Relaxed crystal structures

Sc3Mn2Ge3 (Cmcm), relaxed in PBE:
{"group": "Cmcm", "cell": {"a": 4.034, "b": 10.507, "c": 13.283}, "sites": [["Sc", "4c", 0, 0.1497, 0.25], ["Sc", "8f", 0, 0.4297, 0.1143], ["Mn", "8f", 0, 0.2797, 0.5876], ["Ge", "4c", 0, 0.8489, 0.25], ["Ge", "8f", 0, 0.1098, 0.0425]]}
